Relaxed structures from a DFT study of Ta(HN(CH3)2)(N(CH3)2)N adsorbed on N-terminated ε-TaN(10-11)

They can include metastable forms and reference structures, such as a clean host or a free molecule. Learned potentials proposed many of the starting structures, and made any amorphous part.

A slab (C4H13N51Ta49), relaxed in rev-vdW-DF2 with the first 56 atoms held:
117
Lattice="10.7408 0 0 0 10.4199 0 0 0 27.5" pbc="T T F"
N 3.712 1.023 6
N 9.083 3.628 6
N 3.712 6.233 6
N 9.083 8.838 6
Ta 5.541 0 6.553
Ta 0.17 2.605 6.553
Ta 5.541 5.21 6.553
Ta 0.17 7.815 6.553
Ta 2.224 0 6.961
N 7.594 0.559 6.961
Ta 7.594 2.605 6.961
N 2.224 3.164 6.961
Ta 2.224 5.21 6.961
N 7.594 5.769 6.961
Ta 7.594 7.815 6.961
N 2.224 8.374 6.961
Ta 9.648 0 7.369
Ta 4.277 2.605 7.369
Ta 9.648 5.21 7.369
Ta 4.277 7.815 7.369
N 0.735 1.023 7.922
N 6.106 3.628 7.922
N 0.735 6.233 7.922
N 6.106 8.838 7.922
N 5.292 1.023 8.447
N 10.662 3.628 8.447
N 5.292 6.233 8.447
N 10.662 8.838 8.447
Ta 7.12 0 9
Ta 1.75 2.605 9
Ta 7.12 5.21 9
Ta 1.75 7.815 9
Ta 3.803 0 9.408
N 9.174 0.559 9.408
Ta 9.174 2.605 9.408
N 3.803 3.164 9.408
Ta 3.803 5.21 9.408
N 9.174 5.769 9.408
Ta 9.174 7.815 9.408
N 3.803 8.374 9.408
Ta 0.486 0 9.816
Ta 5.857 2.605 9.816
Ta 0.486 5.21 9.816
Ta 5.857 7.815 9.816
N 2.315 1.023 10.369
N 7.685 3.628 10.369
N 2.315 6.233 10.369
N 7.685 8.838 10.369
N 6.872 1.023 10.894
N 1.501 3.628 10.894
N 6.872 6.233 10.894
N 1.501 8.838 10.894
Ta 8.7 0 11.447
Ta 3.33 2.605 11.447
Ta 8.7 5.21 11.447
Ta 3.33 7.815 11.447
N 0.018 0.558 11.849
N 0.009 5.771 11.844
Ta 0.023 2.598 11.86
N 5.378 3.158 11.851
Ta 5.381 5.202 11.861
Ta 0.015 7.811 11.86
N 5.392 8.354 11.868
Ta 5.4 10.394 11.851
Ta 2.081 0.002 12.261
Ta 7.427 2.598 12.265
Ta 2.073 5.19 12.269
Ta 7.455 7.828 12.285
N 3.922 1.013 12.787
N 9.251 3.617 12.78
N 3.889 6.226 12.818
N 9.273 8.849 12.809
N 8.421 1.007 13.334
N 3.063 3.597 13.35
N 3.052 8.814 13.324
N 8.39 6.204 13.363
Ta 10.357 0.032 13.919
Ta 4.976 2.599 13.93
Ta 10.262 5.204 13.875
Ta 4.991 7.806 13.946
N 1.667 0.592 14.314
Ta 1.531 2.59 14.282
N 7.001 3.158 14.347
Ta 6.826 5.173 14.258
N 1.58 5.782 14.27
Ta 1.518 7.836 14.271
N 7.025 8.41 14.338
Ta 6.878 10.415 14.279
Ta 3.739 0.02 14.592
Ta 9.095 2.618 14.587
Ta 3.658 5.182 14.724
Ta 9.141 7.814 14.674
N 0.061 8.873 15.124
N 5.377 0.965 15.176
N 5.38 6.164 15.161
N 0.022 3.591 15.332
N 10.08 6.296 15.734
Ta 0.902 5.172 16.198
N 3.003 5.371 16.891
H 3.008 7.491 17.057
H 3.151 3.278 17.26
C 3.413 6.611 17.579
H 4.513 6.708 17.58
C 3.485 4.23 17.696
H 4.591 4.21 17.73
H 8.919 4.507 17.794
H 9.9 3.031 18.028
C 9.684 4.032 18.425
N 0.172 4.864 18.369
H 9.914 6.717 18.391
H 3.061 6.612 18.631
H 3.127 4.308 18.747
H 0.906 4.388 18.909
C 10.674 6.195 18.987
H 0.859 6.785 18.97
H 9.31 3.951 19.459
H 10.328 6.091 20.028

A slab (C4H13N51Ta49), relaxed in rev-vdW-DF2 with the first 56 atoms held:
117
Lattice="10.7408 0 0 0 10.4199 0 0 0 27.5" pbc="T T F"
N 3.712 1.023 6
N 9.083 3.628 6
N 3.712 6.233 6
N 9.083 8.838 6
Ta 5.541 0 6.553
Ta 0.17 2.605 6.553
Ta 5.541 5.21 6.553
Ta 0.17 7.815 6.553
Ta 2.224 0 6.961
N 7.594 0.559 6.961
Ta 7.594 2.605 6.961
N 2.224 3.164 6.961
Ta 2.224 5.21 6.961
N 7.594 5.769 6.961
Ta 7.594 7.815 6.961
N 2.224 8.374 6.961
Ta 9.648 0 7.369
Ta 4.277 2.605 7.369
Ta 9.648 5.21 7.369
Ta 4.277 7.815 7.369
N 0.735 1.023 7.922
N 6.106 3.628 7.922
N 0.735 6.233 7.922
N 6.106 8.838 7.922
N 5.292 1.023 8.447
N 10.662 3.628 8.447
N 5.292 6.233 8.447
N 10.662 8.838 8.447
Ta 7.12 0 9
Ta 1.75 2.605 9
Ta 7.12 5.21 9
Ta 1.75 7.815 9
Ta 3.803 0 9.408
N 9.174 0.559 9.408
Ta 9.174 2.605 9.408
N 3.803 3.164 9.408
Ta 3.803 5.21 9.408
N 9.174 5.769 9.408
Ta 9.174 7.815 9.408
N 3.803 8.374 9.408
Ta 0.486 0 9.816
Ta 5.857 2.605 9.816
Ta 0.486 5.21 9.816
Ta 5.857 7.815 9.816
N 2.315 1.023 10.369
N 7.685 3.628 10.369
N 2.315 6.233 10.369
N 7.685 8.838 10.369
N 6.872 1.023 10.894
N 1.501 3.628 10.894
N 6.872 6.233 10.894
N 1.501 8.838 10.894
Ta 8.7 0 11.447
Ta 3.33 2.605 11.447
Ta 8.7 5.21 11.447
Ta 3.33 7.815 11.447
N 0.02 0.574 11.814
Ta 5.386 5.205 11.847
Ta 0.007 2.606 11.858
N 5.386 3.162 11.86
N 0.01 5.754 11.869
Ta 0.024 7.796 11.857
N 5.384 8.378 11.859
Ta 5.391 10.417 11.855
Ta 7.445 2.615 12.272
Ta 2.062 5.205 12.265
Ta 7.443 7.817 12.271
Ta 2.077 10.412 12.26
N 3.911 1.027 12.797
N 9.249 3.63 12.816
N 3.897 6.232 12.791
N 9.282 8.826 12.805
N 8.434 0.989 13.32
N 3.04 3.609 13.332
N 3.036 8.8 13.34
N 8.415 6.213 13.359
Ta 4.978 2.627 13.946
Ta 10.329 5.176 13.948
Ta 4.96 7.848 13.927
Ta 10.37 10.38 13.856
N 1.644 0.588 14.314
Ta 1.48 2.601 14.25
N 6.972 3.223 14.285
Ta 6.848 5.223 14.262
N 1.613 5.779 14.324
Ta 1.485 7.795 14.283
N 6.981 8.432 14.284
Ta 6.934 0.031 14.398
Ta 3.756 0.022 14.597
Ta 3.717 5.246 14.594
Ta 9.003 2.478 14.711
Ta 9.029 7.821 14.678
N 5.346 1.001 15.185
N 10.709 3.508 15.168
N 5.359 6.2 15.165
N 0.047 8.827 15.263
N 8.223 1.148 16.084
Ta 9.493 10.222 16.436
H 1.282 0.605 16.463
H 6.531 8.884 16.731
N 8.582 8.278 16.797
N 0.704 0.497 17.325
H 0.263 2.574 17.371
H 6.81 7.27 17.406
H 10.454 7.413 17.352
C 7.214 8.295 17.355
H 1.514 8.975 17.564
C 9.438 7.534 17.749
H 9.018 6.527 17.914
C 0.649 1.797 18.043
C 1.361 9.882 18.163
H 1.658 2.085 18.383
H 7.226 8.734 18.37
H 2.339 10.248 18.519
H 9.477 8.049 18.732
H 10.73 1.695 18.916
H 0.73 9.658 19.035

A slab (C4H13N51Ta49), relaxed in rev-vdW-DF2 with the first 56 atoms held:
117
Lattice="10.7408 0 0 0 10.4199 0 0 0 27.5" pbc="T T F"
N 3.712 1.023 6
N 9.083 3.628 6
N 3.712 6.233 6
N 9.083 8.838 6
Ta 5.541 0 6.553
Ta 0.17 2.605 6.553
Ta 5.541 5.21 6.553
Ta 0.17 7.815 6.553
Ta 2.224 0 6.961
N 7.594 0.559 6.961
Ta 7.594 2.605 6.961
N 2.224 3.164 6.961
Ta 2.224 5.21 6.961
N 7.594 5.769 6.961
Ta 7.594 7.815 6.961
N 2.224 8.374 6.961
Ta 9.648 0 7.369
Ta 4.277 2.605 7.369
Ta 9.648 5.21 7.369
Ta 4.277 7.815 7.369
N 0.735 1.023 7.922
N 6.106 3.628 7.922
N 0.735 6.233 7.922
N 6.106 8.838 7.922
N 5.292 1.023 8.447
N 10.662 3.628 8.447
N 5.292 6.233 8.447
N 10.662 8.838 8.447
Ta 7.12 0 9
Ta 1.75 2.605 9
Ta 7.12 5.21 9
Ta 1.75 7.815 9
Ta 3.803 0 9.408
N 9.174 0.559 9.408
Ta 9.174 2.605 9.408
N 3.803 3.164 9.408
Ta 3.803 5.21 9.408
N 9.174 5.769 9.408
Ta 9.174 7.815 9.408
N 3.803 8.374 9.408
Ta 0.486 0 9.816
Ta 5.857 2.605 9.816
Ta 0.486 5.21 9.816
Ta 5.857 7.815 9.816
N 2.315 1.023 10.369
N 7.685 3.628 10.369
N 2.315 6.233 10.369
N 7.685 8.838 10.369
N 6.872 1.023 10.894
N 1.501 3.628 10.894
N 6.872 6.233 10.894
N 1.501 8.838 10.894
Ta 8.7 0 11.447
Ta 3.33 2.605 11.447
Ta 8.7 5.21 11.447
Ta 3.33 7.815 11.447
N 0.018 0.557 11.849
N 0.009 5.771 11.844
Ta 0.023 2.598 11.86
N 5.378 3.158 11.851
Ta 5.381 5.202 11.861
Ta 0.015 7.812 11.86
N 5.392 8.354 11.868
Ta 5.4 10.394 11.851
Ta 2.081 0.002 12.261
Ta 7.427 2.598 12.265
Ta 2.073 5.19 12.269
Ta 7.455 7.828 12.285
N 3.922 1.014 12.787
N 9.251 3.617 12.78
N 3.889 6.226 12.818
N 9.273 8.849 12.809
N 8.421 1.007 13.334
N 3.063 3.597 13.35
N 3.052 8.814 13.323
N 8.39 6.204 13.363
Ta 10.356 0.032 13.92
Ta 4.976 2.599 13.93
Ta 10.261 5.203 13.874
Ta 4.991 7.806 13.946
N 1.667 0.591 14.314
Ta 1.532 2.589 14.281
N 7.001 3.158 14.347
Ta 6.826 5.173 14.258
N 1.58 5.782 14.27
Ta 1.518 7.836 14.27
N 7.025 8.41 14.338
Ta 6.877 10.415 14.279
Ta 3.738 0.02 14.592
Ta 9.095 2.617 14.587
Ta 3.657 5.183 14.724
Ta 9.141 7.814 14.675
N 0.061 8.872 15.124
N 5.377 0.965 15.176
N 5.38 6.164 15.162
N 0.022 3.59 15.328
N 10.081 6.294 15.736
Ta 0.901 5.168 16.197
N 2.999 5.373 16.891
H 2.982 7.494 17.057
H 3.168 3.282 17.261
C 3.399 6.618 17.577
H 4.498 6.727 17.573
C 3.493 4.237 17.696
H 4.599 4.229 17.73
H 8.914 4.473 17.776
H 9.894 2.992 17.986
C 9.678 3.986 18.399
N 0.167 4.818 18.359
H 9.913 6.672 18.414
H 3.053 6.614 18.631
H 3.135 4.313 18.748
H 0.899 4.331 18.891
C 10.671 6.138 19.001
H 0.857 6.726 18.998
H 9.302 3.889 19.431
H 10.322 6.014 20.04

A slab (C4H13N51Ta49), relaxed in rev-vdW-DF2 with the first 56 atoms held:
117
Lattice="10.7408 0 0 0 10.4199 0 0 0 27.5" pbc="T T F"
N 3.712 1.023 6
N 9.083 3.628 6
N 3.712 6.233 6
N 9.083 8.838 6
Ta 5.541 0 6.553
Ta 0.17 2.605 6.553
Ta 5.541 5.21 6.553
Ta 0.17 7.815 6.553
Ta 2.224 0 6.961
N 7.594 0.559 6.961
Ta 7.594 2.605 6.961
N 2.224 3.164 6.961
Ta 2.224 5.21 6.961
N 7.594 5.769 6.961
Ta 7.594 7.815 6.961
N 2.224 8.374 6.961
Ta 9.648 0 7.369
Ta 4.277 2.605 7.369
Ta 9.648 5.21 7.369
Ta 4.277 7.815 7.369
N 0.735 1.023 7.922
N 6.106 3.628 7.922
N 0.735 6.233 7.922
N 6.106 8.838 7.922
N 5.292 1.023 8.447
N 10.662 3.628 8.447
N 5.292 6.233 8.447
N 10.662 8.838 8.447
Ta 7.12 0 9
Ta 1.75 2.605 9
Ta 7.12 5.21 9
Ta 1.75 7.815 9
Ta 3.803 0 9.408
N 9.174 0.559 9.408
Ta 9.174 2.605 9.408
N 3.803 3.164 9.408
Ta 3.803 5.21 9.408
N 9.174 5.769 9.408
Ta 9.174 7.815 9.408
N 3.803 8.374 9.408
Ta 0.486 0 9.816
Ta 5.857 2.605 9.816
Ta 0.486 5.21 9.816
Ta 5.857 7.815 9.816
N 2.315 1.023 10.369
N 7.685 3.628 10.369
N 2.315 6.233 10.369
N 7.685 8.838 10.369
N 6.872 1.023 10.894
N 1.501 3.628 10.894
N 6.872 6.233 10.894
N 1.501 8.838 10.894
Ta 8.7 0 11.447
Ta 3.33 2.605 11.447
Ta 8.7 5.21 11.447
Ta 3.33 7.815 11.447
N 0.02 0.574 11.814
Ta 5.386 5.205 11.847
Ta 0.007 2.606 11.858
N 5.387 3.163 11.86
N 0.01 5.754 11.869
Ta 0.024 7.796 11.857
N 5.384 8.378 11.859
Ta 5.391 10.417 11.854
Ta 7.444 2.615 12.271
Ta 2.062 5.205 12.265
Ta 7.443 7.817 12.271
Ta 2.077 10.412 12.26
N 3.911 1.028 12.796
N 9.249 3.63 12.817
N 3.897 6.232 12.791
N 9.282 8.826 12.805
N 8.433 0.989 13.32
N 3.04 3.609 13.332
N 3.036 8.8 13.34
N 8.415 6.213 13.359
Ta 4.978 2.627 13.946
Ta 10.329 5.175 13.948
Ta 4.96 7.848 13.927
Ta 10.37 10.38 13.857
N 1.644 0.588 14.315
Ta 1.48 2.601 14.251
N 6.972 3.223 14.284
Ta 6.848 5.223 14.262
N 1.613 5.78 14.324
Ta 1.485 7.795 14.284
N 6.981 8.432 14.284
Ta 6.934 0.031 14.398
Ta 3.757 0.023 14.597
Ta 3.717 5.247 14.594
Ta 9.003 2.478 14.71
Ta 9.029 7.82 14.678
N 5.346 1.002 15.185
N 10.71 3.508 15.168
N 5.359 6.2 15.165
N 0.047 8.827 15.264
N 8.222 1.147 16.084
Ta 9.491 10.222 16.436
H 1.278 0.613 16.471
H 6.528 8.871 16.727
N 8.581 8.276 16.797
N 0.697 0.506 17.33
H 0.255 2.584 17.368
H 6.814 7.261 17.409
H 10.453 7.408 17.354
C 7.213 8.288 17.355
H 1.502 8.984 17.581
C 9.437 7.532 17.751
H 9.016 6.524 17.916
C 0.634 1.808 18.046
C 1.35 9.893 18.175
H 1.638 2.096 18.397
H 7.222 8.731 18.368
H 2.326 10.26 18.532
H 9.476 8.047 18.733
H 10.703 1.706 18.91
H 0.714 9.675 19.046
